Relaxed crystal structures

Ca2MnVO6 (P21/c), relaxed in r2SCAN:
{"group": "P2_1/n", "cell": {"a": 5.258, "b": 5.296, "c": 7.475, "beta": 90.02}, "sites": [["Ca", "4e", 0.9947, 0.0339, 0.2498], ["Mn", "2c", 0, 0.5, 0], ["V", "2b", 0.5, 0, 0], ["O", "4e", 0.0619, 0.4894, 0.2485], ["O", "4e", 0.716, 0.2876, 0.0327], ["O", "4e", 0.2145, 0.2141, -0.0315]]}

NaCu2Mn2V3O12 (C2/c), relaxed in r2SCAN:
{"group": "C2/c", "cell": {"a": 11.824, "b": 12.649, "c": 7.056, "beta": 113.64}, "sites": [["Na", "4e", 0, 1.0098, 0.25], ["Cu", "4e", 0, 0.5036, 0.25], ["Cu", "4e", 0, 0.2706, 0.25], ["Mn", "8f", 0.2877, 0.6575, 0.3734], ["V", "4e", 0, 0.7158, 0.25], ["V", "8f", 0.225, 0.8825, 0.1157], ["O", "8f", 0.4616, 0.7096, 0.5326], ["O", "8f", 0.1126, 0.6187, 0.2691], ["O", "8f", 0.3517, 0.6723, 0.128], ["O", "8f", 0.12, 0.3921, 0.3308], ["O", "8f", 0.2153, 0.8089, 0.3162], ["O", "8f", 0.3411, 0.5045, 0.3972]]}

Na2CaMn2GeV2O12 (I41/acd), relaxed in r2SCAN:
{"group": "I4_1/acd", "origin": 2, "cell": {"a": 12.286, "c": 12.295}, "sites": [["Ca", "8b", 0, 0.25, 0.125], ["Na", "16e", 0.1306, 0, 0.25], ["Mn", "16c", 0, 0, 0], ["Ge", "8a", 0, 0.25, 0.375], ["V", "16e", 0.3794, 0, 0.25], ["O", "32g", -0.0338, 0.0509, 0.1484], ["O", "32g", 0.1554, -0.0449, 0.0514], ["O", "32g", 0.0437, 0.1479, -0.0332]]}

Na2CaMn2GeV2O12 (I41/acd), relaxed in r2SCAN:
{"group": "I4_1/acd", "origin": 2, "cell": {"a": 12.071, "c": 12.762}, "sites": [["Ca", "8b", 0, 0.25, 0.125], ["Na", "16e", 0.1229, 0, 0.25], ["Mn", "16c", 0, 0, 0], ["Ge", "8a", 0, 0.25, 0.375], ["V", "16e", 0.3727, 0, 0.25], ["O", "32g", -0.0415, 0.0524, 0.1566], ["O", "32g", 0.1482, -0.0353, 0.0481], ["O", "32g", 0.0447, 0.1488, -0.0335]]}

Na2CaMn2V2SiO12 (I41/acd), relaxed in r2SCAN:
{"group": "I4_1/acd", "origin": 2, "cell": {"a": 12.023, "c": 12.537}, "sites": [["Ca", "8b", 0, 0.25, 0.125], ["Na", "16e", 0.1202, 0, 0.25], ["Mn", "16c", 0, 0, 0], ["Si", "8a", 0, 0.25, 0.375], ["V", "16e", 0.3703, 0, 0.25], ["O", "32g", -0.0427, 0.0543, 0.1566], ["O", "32g", 0.1489, -0.0309, 0.0488], ["O", "32g", 0.0385, 0.1514, -0.041]]}

Na3NiHfV3O12 (Ia-3), relaxed in r2SCAN:
{"group": "Ia-3", "cell": {"a": 12.492}, "sites": [["Na", "24d", 0.1218, 0, 0.25], ["Ni", "8a", 0, 0, 0], ["Hf", "8b", 0.25, 0.25, 0.25], ["V", "24d", 0.378, 0, 0.25], ["O", "48e", -0.0409, 0.0463, 0.1527], ["O", "48e", 0.299, 0.2106, 0.4029]]}

Na3FeCrV3O12 (Ia-3), relaxed in r2SCAN:
{"group": "Ia-3", "cell": {"a": 12.292}, "sites": [["Na", "24d", 0.1247, 0, 0.25], ["Fe", "8a", 0, 0, 0], ["Cr", "8b", 0.25, 0.25, 0.25], ["V", "24d", 0.374, 0, 0.25], ["O", "48e", -0.0399, 0.0466, 0.1506], ["O", "48e", 0.2958, 0.2115, 0.3993]]}

Na5TlCo2Hf2V6O24 (C2/c), relaxed in r2SCAN+U:
{"group": "I2/a", "cell": {"a": 12.596, "b": 12.836, "c": 12.65, "beta": 89.36}, "sites": [["Tl", "4e", 0.25, 0.1164, 0], ["Na", "4e", 0.25, 0.6189, 0], ["Na", "8f", 0.1219, -0.0011, 0.2515], ["Na", "8f", -0.0001, 0.2545, 0.1193], ["Co", "4a", 0, 0, 0], ["Co", "4b", 0, 0.5, 0], ["Hf", "4d", 0.25, 0.25, 0.25], ["Hf", "4c", 0.25, 0.75, 0.25], ["V", "4e", 0.25, 0.3814, 0], ["V", "4e", 0.25, 0.8637, 0], ["V", "8f", 0.3768, -0.0007, 0.251], ["V", "8f", -0.0022, 0.2486, 0.3749], ["O", "8f", -0.0434, 0.0428, 0.1515], ["O", "8f", 0.1539, -0.0576, 0.0485], ["O", "8f", 0.04, 0.1561, -0.0444], ["O", "8f", -0.0415, -0.0422, 0.3461], ["O", "8f", 0.154, 0.0397, 0.4538], ["O", "8f", 0.0467, -0.1531, 0.5449], ["O", "8f", 0.2975, 0.2032, 0.401], ["O", "8f", 0.4023, 0.2967, 0.2121], ["O", "8f", 0.2101, 0.4024, 0.2898], ["O", "8f", 0.2998, -0.2202, 0.0968], ["O", "8f", 0.4025, -0.2953, 0.2867], ["O", "8f", 0.2109, -0.4015, 0.2062]]}

Na5TlCo2Hf2V6O24 (C2/c), relaxed in r2SCAN:
{"group": "I2/a", "cell": {"a": 12.57, "b": 12.817, "c": 12.617, "beta": 89.31}, "sites": [["Tl", "4e", 0.25, 0.1169, 0], ["Na", "4e", 0.25, 0.6195, 0], ["Na", "8f", 0.1226, -0.0012, 0.251], ["Na", "8f", 0.0001, 0.2546, 0.1198], ["Co", "4a", 0, 0, 0], ["Co", "4b", 0, 0.5, 0], ["Hf", "4d", 0.25, 0.25, 0.25], ["Hf", "4c", 0.25, 0.75, 0.25], ["V", "4e", 0.25, 0.3824, 0], ["V", "4e", 0.25, 0.8644, 0], ["V", "8f", 0.3777, -0.0008, 0.2509], ["V", "8f", -0.0022, 0.2484, 0.3757], ["O", "8f", -0.0424, 0.0418, 0.1502], ["O", "8f", 0.1534, -0.0568, 0.0483], ["O", "8f", 0.0392, 0.1556, -0.0434], ["O", "8f", -0.0405, -0.0412, 0.3468], ["O", "8f", 0.153, 0.0387, 0.4548], ["O", "8f", 0.0459, -0.1522, 0.5438], ["O", "8f", 0.2976, 0.2026, 0.4009], ["O", "8f", 0.4024, 0.297, 0.2117], ["O", "8f", 0.2094, 0.4024, 0.2899], ["O", "8f", 0.3002, -0.2198, 0.0966], ["O", "8f", 0.4025, -0.2953, 0.2872], ["O", "8f", 0.2103, -0.4015, 0.2062]]}

Na5TlCo2Hf2V6O24 (C2), relaxed in r2SCAN:
{"group": "C2", "cell": {"a": 12.535, "b": 13.139, "c": 6.918, "beta": 112.16}, "sites": [["Tl", "2a", 0, 1.0084, 0], ["Na", "2b", 0, 0.0358, 0.5], ["Na", "2a", 0, 0.2652, 0], ["Na", "2b", 0, 0.7314, 0.5], ["Na", "4c", 0.0015, 0.5, 0.7543], ["Co", "4c", 0.2788, 0.6607, 0.1215], ["Hf", "4c", 0.7178, 0.3386, 0.3818], ["V", "2a", 0, 0.7152, 0], ["V", "2b", 0, 0.2765, 0.5], ["V", "4c", 0.2407, 0.8954, 0.8758], ["V", "4c", 0.7542, 0.1071, 0.6207], ["O", "4c", 0.4507, 0.7009, 0.285], ["O", "4c", 0.5488, 0.2915, 0.2237], ["O", "4c", 0.1063, 0.6386, 0.9929], ["O", "4c", 0.8948, 0.3587, 0.5144], ["O", "4c", 0.3206, 0.6583, 0.8619], ["O", "4c", 0.6792, 0.3266, 0.643], ["O", "4c", 0.121, 0.4131, 0.0707], ["O", "4c", 0.8822, 0.5834, 0.4284], ["O", "4c", 0.2282, 0.8279, 0.0885], ["O", "4c", 0.7655, 0.1829, 0.4176], ["O", "4c", 0.3268, 0.51, 0.1634], ["O", "4c", 0.6766, 0.4901, 0.3787]]}
